Relaxed point defects in Y3ScO6 (R-3)

Each is one defect in a periodic cell, named by the atoms that it adds and removes. Nearby atoms may have rearranged, and its site needn't be the most stable one. Unless it was free, the lattice is the bulk crystal's, which may come from another functional.

One O vacancy (O47Sc8Y24), loosely relaxed in r2SCAN:
79
Lattice="0 0 -10.9561 -9.4436 5.4522 -3.652 9.4436 5.4522 -3.652" pbc="T T T"
O 0.617 9.388 -16.944
Y -1.447 9.069 -15.992
O 2.87 8.401 -15.369
O -5.464 4.443 -13.841
O 3.99 4.438 -13.842
O -1.11 9.374 -13.821
O 0.613 3.932 -13.292
O -1.63 5.673 -13.297
O 7.819 5.681 -13.31
O 1.009 6.735 -13.286
Y -3.858 5.999 -13.211
Y 5.595 5.99 -13.211
Y 2.403 8.501 -13.203
Sc -4.73 2.733 -12.773
Sc 0.011 10.87 -12.777
Y -1.455 3.609 -12.35
Y 2.325 5.109 -12.352
Y -7.133 5.124 -12.338
O -5.736 6.885 -12.269
O 3.718 6.876 -12.266
Y -0.875 7.614 -12.347
O -3.098 7.954 -12.278
O 2.869 2.944 -11.726
O -3.608 4.223 -11.721
O 5.844 4.215 -11.72
O 0.733 9.176 -11.717
O -1.116 3.966 -10.187
O -7.579 5.201 -10.172
O 1.844 5.223 -10.188
O -0.734 7.158 -10.182
O 1.004 1.297 -9.659
Y 2.395 3.058 -9.562
Y -3.269 4.581 -9.559
Y 6.195 4.595 -9.565
O -4.109 6.664 -9.636
O 5.331 6.672 -9.612
O 3.099 8.402 -9.635
Y 0.875 8.709 -9.558
Sc -0.005 5.449 -9.125
Y -0.88 2.17 -8.72
Y -6.176 6.332 -8.712
Y 3.267 6.327 -8.701
Y -2.398 7.846 -8.701
O -3.1 2.498 -8.647
O -5.332 4.244 -8.618
O 4.112 4.246 -8.634
O -1.007 9.611 -8.636
O 0.721 3.722 -8.068
O -1.854 5.681 -8.07
O 7.616 5.7 -8.08
O 1.117 6.938 -8.064
Sc -4.713 2.724 -7.303
Sc 4.727 2.734 -7.312
O -5.848 6.694 -6.55
O 3.605 6.692 -6.538
O -2.869 7.96 -6.536
O 3.105 2.961 -5.985
O -3.72 4.025 -5.979
O 5.731 4.028 -5.989
Y 0.888 3.284 -5.914
Y -2.327 5.791 -5.912
Y 7.121 5.792 -5.908
Y 1.455 7.305 -5.905
Sc -4.72 8.176 -5.479
Y -5.604 4.914 -5.053
Y -2.418 2.409 -5.028
O -1.008 4.151 -4.978
Y 3.854 4.915 -5.047
O -7.827 5.225 -4.994
O 1.624 5.229 -4.975
O -0.616 6.973 -4.975
O 1.093 1.499 -4.452
O -3.997 6.464 -4.421
O 5.451 6.465 -4.418
Sc -9.439 5.448 -3.665
Sc 0 5.451 -3.656
O -2.875 2.506 -2.871
Y 1.448 1.85 -2.273
O -0.615 1.522 -1.329

One O vacancy (O47Sc8Y24, charge -2, atomic moments summing to 1.2 μB), loosely relaxed in r2SCAN:
79
Lattice="0 0 -10.9561 -9.4436 5.4522 -3.652 9.4436 5.4522 -3.652" pbc="T T T"
O 0.621 9.395 -17.008
Sc -4.703 8.183 -16.432
Y -1.413 9.153 -15.958
O 2.838 8.407 -15.368
Sc 0 5.464 -14.609
O 3.991 4.438 -13.848
O -5.481 4.456 -13.833
O -1.122 9.24 -13.789
O 7.783 5.665 -13.465
O 0.62 3.935 -13.291
O -1.64 5.661 -13.289
O 1.019 6.714 -13.268
Y -3.874 5.996 -13.189
Y 5.608 5.997 -13.215
Y 2.404 8.496 -13.168
Sc -4.752 2.754 -12.767
Y 2.334 5.103 -12.353
Y -1.452 3.599 -12.341
Y -7.221 5.168 -12.283
O -5.761 6.894 -12.26
Y -0.868 7.607 -12.328
O -3.111 7.939 -12.258
O 3.728 6.864 -12.243
O 2.881 2.952 -11.732
O -3.617 4.223 -11.704
O 5.835 4.213 -11.727
O 0.757 9.123 -11.722
O -1.116 3.981 -10.2
O 1.838 5.227 -10.199
O -0.747 7.147 -10.157
O -7.465 5.146 -10.114
O 1.008 1.324 -9.77
Y 2.37 3.064 -9.567
Y 6.228 4.619 -9.571
O -4.092 6.659 -9.638
O 5.293 6.684 -9.572
O 3.101 8.405 -9.627
Y 0.871 8.712 -9.588
Y -3.237 4.558 -9.538
Sc -0.017 5.418 -9.118
Y -6.165 6.324 -8.707
Y 3.255 6.324 -8.696
Y -2.391 7.851 -8.695
O -1.006 9.613 -8.693
Y -0.849 2.027 -8.584
O -3.096 2.488 -8.636
O -5.299 4.238 -8.584
O 4.102 4.249 -8.634
O 0.73 3.739 -8.063
O 7.595 5.702 -8.072
O 1.114 6.931 -8.066
O -1.853 5.684 -8.044
Sc -4.697 2.72 -7.287
Sc 4.724 2.743 -7.311
O -5.822 6.691 -6.541
O 3.597 6.7 -6.539
O -2.866 7.97 -6.534
O 3.125 2.969 -5.97
O -3.717 4.044 -5.977
O 5.725 4.03 -5.976
Y 0.893 3.287 -5.9
Y -2.321 5.814 -5.883
Y 7.113 5.802 -5.929
Y 1.448 7.325 -5.914
Sc -0.026 0.05 -5.697
Y -2.419 2.406 -5.032
O -1.016 4.181 -4.953
Y -5.605 4.911 -5.044
Y 3.848 4.926 -5.048
O -7.819 5.228 -5.046
O 1.633 5.263 -4.953
O -0.605 7.001 -4.967
O 1.134 1.519 -4.465
O -3.998 6.47 -4.402
O 5.418 6.482 -4.417
O -2.891 2.519 -2.852
Y 1.455 1.848 -2.306
O -0.606 1.522 -1.412
Sc 0.002 0.015 -0.063

One O vacancy (O47Sc8Y24, charge -4), loosely relaxed in r2SCAN:
79
Lattice="0 0 -10.9561 -9.4436 5.4522 -3.652 9.4436 5.4522 -3.652" pbc="T T T"
O 0.636 9.385 -17.092
Sc -4.683 8.182 -16.432
Y -1.351 9.269 -15.889
O 2.811 8.413 -15.361
Sc 0.009 5.472 -14.619
O -5.455 4.434 -13.868
O 3.989 4.437 -13.845
O -1.11 9.17 -13.722
O 7.759 5.654 -13.574
O 0.624 3.939 -13.29
O -1.656 5.652 -13.308
O 1.028 6.69 -13.257
Y -3.901 5.987 -13.184
Y 5.63 5.985 -13.189
Y 2.41 8.48 -13.14
Sc -4.773 2.772 -12.766
Y -1.457 3.601 -12.363
Y 2.34 5.091 -12.348
O -5.782 6.892 -12.253
Y -0.865 7.573 -12.302
Y -7.349 5.221 -12.205
O 3.739 6.846 -12.217
O -3.117 7.915 -12.238
O 2.883 2.954 -11.73
O -3.632 4.224 -11.703
O 5.817 4.175 -11.718
O 0.793 9.035 -11.69
O -1.122 4.067 -10.263
O 1.837 5.233 -10.204
O -0.758 7.149 -10.128
O -7.431 5.106 -10.036
O 0.989 1.362 -9.854
Y 2.346 3.062 -9.56
Y 6.269 4.643 -9.58
O -4.09 6.66 -9.639
O 3.111 8.399 -9.621
Y 0.875 8.7 -9.577
Y -3.222 4.557 -9.538
O 5.272 6.694 -9.533
Sc -0.028 5.408 -9.117
O -3.105 2.502 -8.662
Y -6.166 6.325 -8.699
Y 3.254 6.316 -8.69
Y -2.397 7.86 -8.695
O -1.01 9.616 -8.736
O -5.28 4.234 -8.559
O 4.09 4.247 -8.632
Y -0.83 1.925 -8.514
O 0.724 3.764 -8.066
O 7.586 5.709 -8.051
O 1.122 6.922 -8.063
O -1.853 5.686 -8.032
Sc -4.671 2.711 -7.281
Sc 4.718 2.749 -7.319
O -2.893 7.958 -6.56
O -5.817 6.684 -6.536
O 3.593 6.698 -6.534
O 3.141 2.977 -5.959
O 5.716 4.037 -5.972
O -3.7 4.054 -5.986
Y 0.896 3.274 -5.913
Y -2.312 5.841 -5.868
Y 7.104 5.812 -5.928
Y 1.444 7.343 -5.915
Sc -0.049 0.085 -5.833
Y -5.599 4.902 -5.054
O -7.813 5.227 -5.084
Y -2.4 2.396 -5.049
Y 3.845 4.935 -5.039
O -0.59 7.02 -4.954
O -1.014 4.197 -4.947
O 1.641 5.276 -4.945
O 1.16 1.542 -4.456
O -3.999 6.465 -4.399
O 5.393 6.496 -4.402
O -2.903 2.52 -2.845
Y 1.462 1.851 -2.314
O -0.604 1.53 -1.46
Sc 0.005 0.02 -0.095

One O vacancy (O47Sc8Y24, charge -3, atomic moments summing to 0.6 μB), loosely relaxed in r2SCAN:
79
Lattice="0 0 -10.9561 -9.4436 5.4522 -3.652 9.4436 5.4522 -3.652" pbc="T T T"
O 0.636 9.381 -17.096
Sc -4.681 8.189 -16.427
Y -1.35 9.229 -15.907
O 2.811 8.414 -15.364
Sc 0.006 5.472 -14.612
O -5.463 4.438 -13.858
O 3.992 4.438 -13.848
O -1.145 9.213 -13.728
O 7.769 5.661 -13.525
O 0.625 3.939 -13.29
O -1.651 5.657 -13.293
O 1.023 6.703 -13.258
Y -3.898 5.984 -13.18
Y 5.618 5.993 -13.222
Y 2.413 8.485 -13.148
Sc -4.772 2.771 -12.767
Y -1.454 3.6 -12.353
Y 2.34 5.098 -12.35
Y -0.87 7.585 -12.31
Y -7.327 5.2 -12.224
O -5.785 6.888 -12.249
O 3.738 6.855 -12.235
O -3.124 7.92 -12.243
O 2.893 2.961 -11.73
O -3.626 4.219 -11.696
O 5.848 4.22 -11.723
O 0.773 9.072 -11.708
O -1.116 4.025 -10.234
O 1.843 5.229 -10.2
O -0.755 7.145 -10.141
O -7.428 5.124 -10.049
O 1.003 1.349 -9.843
Y 2.36 3.06 -9.567
Y 6.231 4.611 -9.557
O -4.085 6.655 -9.636
O 5.296 6.68 -9.569
O 3.11 8.399 -9.625
Y 0.874 8.704 -9.583
Y -3.222 4.552 -9.53
Sc -0.023 5.409 -9.117
Y -6.157 6.325 -8.693
Y 3.257 6.322 -8.697
Y -2.394 7.859 -8.694
O -1.012 9.62 -8.732
O -3.087 2.477 -8.641
O -5.277 4.232 -8.567
O 4.1 4.246 -8.63
Y -0.826 1.969 -8.55
O 0.722 3.738 -8.07
O 7.576 5.713 -8.077
O 1.123 6.919 -8.072
O -1.848 5.687 -8.034
Sc -4.678 2.714 -7.284
Sc 4.711 2.735 -7.308
O -5.812 6.697 -6.532
O 3.593 6.698 -6.54
O -2.879 7.97 -6.547
O 3.129 2.966 -5.96
O 5.715 4.032 -5.978
O -3.709 4.056 -5.982
Y 0.878 3.274 -5.902
Y -2.316 5.839 -5.87
Y 7.101 5.809 -5.941
Y 1.446 7.334 -5.922
Sc -0.021 0.053 -5.766
O -7.817 5.229 -5.081
Y -2.416 2.417 -5.029
Y -5.603 4.909 -5.048
Y 3.84 4.927 -5.048
O 1.631 5.264 -4.956
O -0.593 7.025 -4.951
O -1.025 4.201 -4.937
O 1.146 1.524 -4.459
O -3.999 6.474 -4.393
O 5.4 6.486 -4.419
O -2.9 2.524 -2.843
Y 1.463 1.853 -2.31
O -0.607 1.526 -1.449
Sc -0.001 0.019 -0.095

One O vacancy (O47Sc8Y24, charge -1, atomic moments summing to 0.6 μB), relaxed in r2SCAN:
79
Lattice="0 0 -10.9561 -9.4436 5.4522 -3.652 9.4436 5.4522 -3.652" pbc="T T T"
O 0.617 9.387 -17.005
Sc -4.707 8.184 -16.428
Y -1.418 9.113 -15.974
O 2.841 8.404 -15.366
Sc -0.001 5.462 -14.605
O -5.483 4.449 -13.831
O 3.99 4.436 -13.849
O -1.147 9.333 -13.797
O 7.802 5.672 -13.379
O 0.618 3.933 -13.291
O -1.638 5.669 -13.283
O 1.015 6.727 -13.273
Y -3.877 5.988 -13.191
Y 5.6 5.992 -13.228
Y 2.42 8.494 -13.176
Sc -4.752 2.749 -12.767
Y 2.332 5.107 -12.353
Y -1.454 3.602 -12.344
Y -7.215 5.156 -12.287
O -5.762 6.886 -12.257
O 3.731 6.865 -12.253
Y -0.876 7.615 -12.34
O -3.115 7.938 -12.262
O 2.883 2.956 -11.734
O -3.613 4.218 -11.703
O 5.851 4.233 -11.719
O 0.745 9.14 -11.727
O -1.109 3.965 -10.19
O 1.844 5.225 -10.193
O -0.742 7.146 -10.176
O -7.467 5.16 -10.107
O 1.017 1.324 -9.773
Y 2.386 3.06 -9.573
O -4.092 6.657 -9.634
O 5.326 6.667 -9.603
O 3.103 8.399 -9.634
Y 0.872 8.708 -9.58
Y -3.245 4.562 -9.541
Y 6.188 4.584 -9.547
Sc -9.424 5.442 -9.24
Sc -0.008 5.429 -9.12
Y -0.855 2.105 -8.683
Y -6.155 6.327 -8.697
Y 3.261 6.329 -8.7
Y -2.391 7.848 -8.697
O -1.012 9.614 -8.681
O -3.087 2.475 -8.639
O -5.293 4.237 -8.586
O 4.103 4.246 -8.624
O 0.727 3.713 -8.067
O -1.846 5.683 -8.051
O 7.59 5.709 -8.1
O 1.117 6.929 -8.071
Sc -4.694 2.718 -7.291
Sc 4.714 2.727 -7.301
O -5.831 6.698 -6.535
O 3.598 6.697 -6.541
O -2.863 7.971 -6.531
O 3.109 2.956 -5.971
O -3.722 4.04 -5.973
O 5.724 4.024 -5.985
Y 0.873 3.291 -5.899
Y -2.325 5.808 -5.889
Y 7.109 5.797 -5.936
Y 1.452 7.317 -5.915
Y 3.844 4.916 -5.053
Y -2.432 2.426 -5.012
Y -5.608 4.911 -5.041
O -7.827 5.223 -5.04
O 1.622 5.245 -4.968
O -0.608 6.996 -4.962
O -1.023 4.18 -4.944
O 1.11 1.502 -4.47
O -4 6.471 -4.403
O 5.43 6.469 -4.426
O -2.889 2.518 -2.85
Y 1.452 1.85 -2.293
O -0.616 1.518 -1.389
Sc 0.002 0.007 -0.056

Y in place of one Sc atom (O48Sc7Y25, charge -2), relaxed in r2SCAN:
80
Lattice="0 0 -10.9561 -9.4436 5.4522 -3.652 9.4436 5.4522 -3.652" pbc="T T T"
O 0.615 9.382 -16.798
Y -1.483 9.028 -15.983
O 2.915 8.369 -15.412
O 3.991 4.418 -13.886
O -5.401 4.418 -13.83
O -1.2 9.318 -13.832
O 1.031 6.671 -13.364
O 0.585 3.874 -13.311
O -1.622 5.654 -13.305
Y 2.44 8.465 -13.258
Y -3.842 5.983 -13.215
Y 5.603 5.989 -13.217
O 7.817 5.682 -13.146
Y 2.319 5.056 -12.402
Y -0.862 7.577 -12.385
Y -1.447 3.59 -12.324
Y -7.077 5.108 -12.331
O -5.705 6.892 -12.297
O 3.715 6.854 -12.297
O -3.102 7.93 -12.303
O 5.789 4.197 -11.762
O 0.836 8.943 -11.826
O 2.869 2.932 -11.71
O -3.598 4.215 -11.716
Sc -0.001 0.001 -10.829
O -1.125 4.021 -10.179
O -7.473 5.208 -10.181
O 1.829 5.24 -10.236
O -0.765 7.227 -10.185
O -4.087 6.676 -9.653
O 5.258 6.674 -9.714
O 3.06 8.461 -9.659
Y 2.383 3.059 -9.565
Y -3.261 4.589 -9.563
Y 6.106 4.558 -9.605
Y 0.807 8.906 -9.63
O 1.01 1.295 -9.494
Sc 0.006 5.514 -9.143
Y -0.884 2.223 -8.679
O -5.317 4.255 -8.655
Y -6.133 6.371 -8.735
Y 3.217 6.368 -8.748
Y -2.386 7.858 -8.673
O -3.116 2.52 -8.646
O 4.075 4.261 -8.642
O -1.027 9.566 -8.381
O 7.325 5.708 -8.177
O 0.739 3.793 -8.11
O -1.852 5.683 -8.064
O 1.102 6.954 -8.057
Sc -4.76 2.748 -7.33
Sc 4.757 2.749 -7.328
O 3.621 6.702 -6.583
O -0.776 1.834 -6.528
O -5.877 6.63 -6.534
O -2.92 7.921 -6.527
O 3.149 3.014 -6.059
Y 0.892 3.338 -5.952
O -3.739 4.029 -6.003
O 5.795 4.026 -6.006
Y 7.306 5.754 -5.979
Y -2.345 5.789 -5.911
Y 1.454 7.312 -5.912
Sc 4.77 8.143 -5.492
Y -0.002 0.002 -5.271
Y -2.453 2.409 -5.082
Y 3.905 4.935 -5.096
O -1.028 4.174 -5
Y -5.612 4.91 -5.021
O 1.65 5.245 -4.989
O -0.625 6.947 -4.994
O -7.772 5.233 -4.729
O 1.28 1.706 -4.526
O -3.996 6.461 -4.412
O 5.467 6.474 -4.404
Sc -0.002 5.411 -3.676
O -2.806 2.5 -2.882
Y 1.326 1.701 -2.326
Sc 4.665 2.702 -1.84
O -0.648 1.559 -1.074

Y in place of one Sc atom (O48Sc7Y25, charge -1, atomic moments summing to 0.5 μB), relaxed in r2SCAN:
80
Lattice="0 0 -10.9561 -9.4436 5.4522 -3.652 9.4436 5.4522 -3.652" pbc="T T T"
O 0.63 9.36 -17.094
Y -1.393 9.132 -15.981
O 2.829 8.398 -15.382
Sc -0.002 5.479 -14.591
O -5.48 4.445 -13.84
O 3.991 4.441 -13.849
O -1.25 9.236 -13.789
O 7.789 5.68 -13.441
O 0.618 3.951 -13.269
O -1.641 5.665 -13.273
O 1.022 6.736 -13.277
Y -3.882 5.982 -13.181
Y 5.6 5.997 -13.231
Y 2.446 8.495 -13.192
Sc -4.753 2.747 -12.772
Sc 4.753 2.743 -12.772
Y 2.336 5.118 -12.352
Y -1.458 3.595 -12.349
Y -7.212 5.134 -12.33
O -5.769 6.884 -12.269
O 3.73 6.879 -12.264
Y -0.887 7.58 -12.323
O -3.133 7.91 -12.222
O 2.901 2.972 -11.73
O -3.618 4.21 -11.693
O 5.856 4.257 -11.73
O 0.771 9.093 -11.731
O -1.11 3.939 -10.188
O 1.848 5.228 -10.197
O -0.74 7.127 -10.164
O -7.376 5.207 -10.138
O 1.021 1.32 -9.788
Y 2.39 3.056 -9.578
O -4.086 6.653 -9.621
O 5.32 6.652 -9.624
O 3.11 8.395 -9.617
Y 0.882 8.693 -9.574
Y 6.131 4.539 -9.54
Y -3.24 4.554 -9.529
Sc -0.004 5.417 -9.12
Y -0.841 2.093 -8.677
Y -6.122 6.348 -8.671
Y 3.261 6.323 -8.7
Y -2.386 7.846 -8.697
O -1.009 9.612 -8.717
O -3.079 2.468 -8.616
O -5.285 4.239 -8.57
O 4.089 4.235 -8.613
O 0.756 3.706 -8.078
O 7.488 5.69 -8.079
O 1.12 6.906 -8.078
O -1.838 5.669 -8.04
Sc -4.7 2.715 -7.286
Sc 4.698 2.713 -7.287
O -0.822 1.916 -6.486
O -5.803 6.704 -6.512
O 3.601 6.691 -6.545
O -2.858 7.976 -6.536
O 3.098 2.972 -5.973
O -3.72 4.041 -5.968
O 5.712 4.014 -5.965
Y 0.862 3.326 -5.888
Y -2.325 5.824 -5.876
Y 7.084 5.795 -5.922
Y 1.449 7.307 -5.927
Y -0.001 0 -5.633
O -7.821 5.226 -5.065
Y -2.436 2.43 -5.019
Y -5.603 4.918 -5.045
Y 3.843 4.918 -5.048
O 1.62 5.245 -4.961
O -0.599 7.007 -4.964
O -1.029 4.21 -4.917
O 1.181 1.575 -4.427
O -3.991 6.481 -4.389
O 5.419 6.481 -4.427
O -2.905 2.53 -2.861
Y 1.473 1.872 -2.271
O -0.617 1.52 -1.414
Sc -0.001 0.001 -0.086

Y in place of one Sc atom (O108Sc17Y55), relaxed in r2SCAN:
180
Lattice="4.7218 -8.1784 10.9561 -9.4436 0 10.9561 -4.7218 -8.1784 -10.9561" pbc="T T T"
Sc -4.722 -8.178 -10.937
Y -4.721 -8.178 -5.479
O -3.945 -9.992 -4.405
O -6.682 -7.944 -4.405
O -3.54 -6.597 -4.404
O -1.612 -10.685 -2.315
O -8.449 -9.618 -2.315
O -4.107 -4.231 -2.315
Y -3.843 -10.387 -2.241
Y -7.075 -7.836 -2.24
Y -3.25 -6.312 -2.24
Y -1.452 -12.756 -1.394
Y -7.118 -11.242 -1.399
Y -10.321 -8.721 -1.394
Y -0.871 -8.721 -1.399
Y -6.178 -4.571 -1.399
Y -2.393 -3.057 -1.394
O -0.614 -14.838 -1.308
O -5.732 -9.47 -1.338
O -12.544 -8.406 -1.308
O -3.099 -8.407 -1.339
O -5.337 -6.658 -1.339
O -1.009 -1.29 -1.308
O -3.605 -12.15 -0.763
O -8.721 -7.16 -0.763
O -1.841 -5.224 -0.763
Sc -4.722 -8.178 -0.018
O -1.119 -12.384 0.763
O -7.593 -11.127 0.763
O -10.167 -9.196 0.764
O -0.734 -9.189 0.763
O -5.841 -4.218 0.763
O -2.881 -2.954 0.764
O -4.109 -9.696 1.309
O -6.344 -7.95 1.309
O -3.714 -6.888 1.309
Y -3.271 -11.779 1.395
Y -8.566 -7.634 1.394
Y -2.33 -5.122 1.394
Sc -9.439 -10.911 1.821
Sc 0.003 -10.896 1.82
Sc -4.731 -2.727 1.82
Y -0.88 -14.148 2.242
Y -6.177 -10.022 2.25
Y -11.814 -8.52 2.241
Y -2.398 -8.516 2.25
Y -5.591 -5.996 2.25
Y -1.473 -1.865 2.241
O -3.111 -13.849 2.315
O -5.343 -12.106 2.326
O -1.01 -6.752 2.326
O -10.439 -6.738 2.315
O -7.813 -5.676 2.326
O -0.617 -3.947 2.315
O -8.711 -12.619 2.888
O 0.74 -12.599 2.876
O -11.282 -10.698 2.876
O -1.849 -10.68 2.885
O -8.327 -9.415 2.885
O 1.118 -9.412 2.888
O -3.992 -4.438 2.885
O -6.574 -2.503 2.887
O -3.625 -1.237 2.876
Sc -4.734 -13.629 3.642
Sc 0.005 -5.463 3.642
Sc -9.438 -5.442 3.641
O -0.779 -14.542 4.406
O -5.837 -9.668 4.414
O -12.205 -8.412 4.405
O -2.875 -8.399 4.414
O -5.454 -6.468 4.414
O -1.183 -1.581 4.406
O -4.129 -15.153 4.951
O -6.349 -13.402 4.975
Y -8.57 -13.091 5.05
Y 0.871 -13.039 5.044
O -3.725 -12.329 4.963
Y -11.729 -10.591 5.044
Y -2.329 -10.563 5.047
Y -7.984 -9.059 5.047
Y 1.456 -9.053 5.05
O -8.816 -6.966 4.964
O 0.615 -6.975 4.975
O -11.059 -5.205 4.952
O -1.625 -5.239 4.963
Y -3.855 -4.913 5.047
O -8.433 -4.158 4.975
O 1.021 -4.177 4.951
Y -7.054 -2.39 5.049
Y -3.311 -0.904 5.044
Sc -4.722 -8.178 5.477
Y -6.183 -15.475 5.909
Y -2.439 -13.941 5.912
Y -5.597 -11.443 5.907
Y -10.858 -7.275 5.911
Y -1.457 -7.303 5.906
Y -7.112 -5.788 5.906
Y 2.328 -5.794 5.909
Y -10.311 -3.264 5.909
Y -0.872 -3.318 5.912
O -10.442 -12.205 5.994
O -1.022 -12.18 6.005
O -7.818 -11.133 5.98
O 1.624 -11.118 5.993
O -10.037 -9.382 6.005
O -0.616 -9.382 5.98
O -5.733 -4.02 5.981
O -3.107 -2.973 6.005
O -5.35 -1.212 5.994
O -3.989 -9.889 6.537
O -6.57 -7.957 6.537
O -3.607 -6.688 6.537
Sc -9.432 -10.905 7.315
Sc -0.006 -10.894 7.315
Sc -4.729 -2.736 7.315
O -5.84 -15.119 8.071
O -2.884 -13.837 8.08
O -5.455 -11.916 8.068
O -10.542 -6.941 8.08
O -1.119 -6.944 8.068
O -7.593 -5.675 8.068
O 1.847 -5.676 8.072
O -0.741 -3.756 8.08
O -10.174 -3.74 8.071
O -8.823 -12.428 8.631
O -1.625 -10.67 8.634
O -8.429 -9.614 8.634
O 1.008 -9.605 8.631
O -4.113 -4.25 8.634
O -6.352 -2.502 8.631
Y -7.989 -14.512 8.707
Y -3.851 -10.36 8.7
Y -7.047 -7.843 8.7
Y 2.397 -7.84 8.707
Y -3.269 -6.332 8.7
Y -8.575 -2.182 8.706
Sc -4.727 -13.623 9.136
Sc -9.436 -5.452 9.136
Sc -0.005 -5.459 9.135
Y -7.113 -11.24 9.563
O -5.728 -9.47 9.634
Y -0.875 -8.717 9.563
O -3.101 -8.403 9.634
O -5.338 -6.661 9.634
Y -6.179 -4.577 9.563
O -6.574 -13.407 10.193
O -3.608 -12.132 10.192
O -8.704 -7.166 10.192
O 0.732 -7.166 10.193
O -1.855 -5.236 10.192
O -8.326 -3.96 10.193
Sc -4.722 -8.178 10.956
O -7.591 -11.12 11.72
O -0.74 -9.191 11.72
O -5.836 -4.223 11.72
O -8.434 -15.064 12.295
Y -3.265 -11.78 12.349
O -4.107 -9.695 12.278
O -6.344 -7.953 12.278
O 3.097 -7.95 12.295
Y -8.57 -7.639 12.349
O -3.716 -6.886 12.277
Y -2.332 -5.116 12.349
O -8.83 -1.521 12.295
Y -7.048 -13.293 12.355
Y 0.87 -7.635 12.355
Y -7.989 -3.607 12.355
Y -6.176 -10.024 13.211
Y -2.397 -8.513 13.211
Y -5.594 -5.996 13.211
O -5.332 -12.106 13.277
O -1.015 -6.742 13.278
O -7.819 -5.686 13.277
O -5.838 -9.668 15.374
O -2.874 -8.399 15.375
O -5.455 -6.467 15.375
Sc -4.722 -8.178 16.435
O -3.99 -9.888 17.498
O -6.569 -7.957 17.498
O -3.607 -6.689 17.498

Sc in place of one Y atom (O48Sc9Y23, charge +2), loosely relaxed in r2SCAN:
80
Lattice="0 0 -10.9561 -9.4436 5.4522 -3.652 9.4436 5.4522 -3.652" pbc="T T T"
O 0.634 9.382 -16.94
Y -1.429 9.035 -15.981
O 2.892 8.408 -15.367
Sc 0 5.432 -14.581
O -5.444 4.447 -13.843
O 4.025 4.462 -13.842
O -1.1 9.392 -13.821
Y 5.65 5.952 -13.26
O 1.045 6.747 -13.283
O 0.592 3.95 -13.2
O -1.614 5.659 -13.248
O 7.893 5.694 -13.17
Y -3.839 6.026 -13.229
Y 2.404 8.525 -13.224
Sc -4.736 2.737 -12.783
Sc 0 10.88 -12.772
Y -1.537 3.538 -12.389
Y -7.093 5.116 -12.354
Y 2.358 5.135 -12.342
O -5.726 6.902 -12.292
O 3.849 6.931 -12.323
Y -0.859 7.62 -12.34
O -3.088 7.961 -12.264
O 2.878 2.97 -11.717
O 5.859 4.21 -11.737
O -3.611 4.267 -11.728
O 0.742 9.196 -11.697
Sc -0.016 0.009 -10.943
Sc 4.613 8.228 -10.876
O -7.592 5.226 -10.183
O 1.803 5.237 -10.168
O -0.718 7.122 -10.166
O -1.616 3.278 -9.97
O 5.35 6.685 -9.721
O 0.997 1.293 -9.587
Y 2.395 3.065 -9.568
Y 6.192 4.565 -9.583
Y -3.397 4.75 -9.586
O -4.165 6.752 -9.601
O 3.089 8.409 -9.631
Y 0.857 8.751 -9.547
O -2.675 2.658 -9.052
Sc 0.055 5.545 -8.989
O 4.104 4.269 -8.651
Y 3.297 6.322 -8.676
Y -6.232 6.385 -8.695
Y -2.414 7.886 -8.691
Sc -0.659 1.96 -8.582
O -5.31 4.264 -8.629
O -1.014 9.625 -8.618
O 0.613 3.667 -8.146
O -1.867 5.678 -8.121
O 7.582 5.696 -8.102
O 1.128 6.923 -8.029
Sc 4.707 2.76 -7.324
O -0.742 1.675 -6.599
O -5.861 6.708 -6.539
O 3.611 6.7 -6.534
O -2.858 7.959 -6.541
O 3.063 2.983 -6.02
O -3.717 4.02 -6.032
O 5.719 4.042 -5.997
Y 0.852 3.285 -5.932
Y -2.319 5.793 -5.922
Y 7.116 5.783 -5.943
Y 1.464 7.307 -5.852
Y -2.387 2.394 -5.07
O -1.012 4.15 -4.971
Y 3.846 4.916 -5.049
Y -5.6 4.958 -5.029
O -7.823 5.241 -4.952
O 1.617 5.212 -4.961
O -0.61 6.95 -4.957
O 1.078 1.529 -4.432
O -3.979 6.462 -4.442
O 5.486 6.473 -4.434
O -2.862 2.531 -2.899
Y 1.439 1.87 -2.253
Sc 4.73 2.733 -1.831
O -0.623 1.509 -1.337
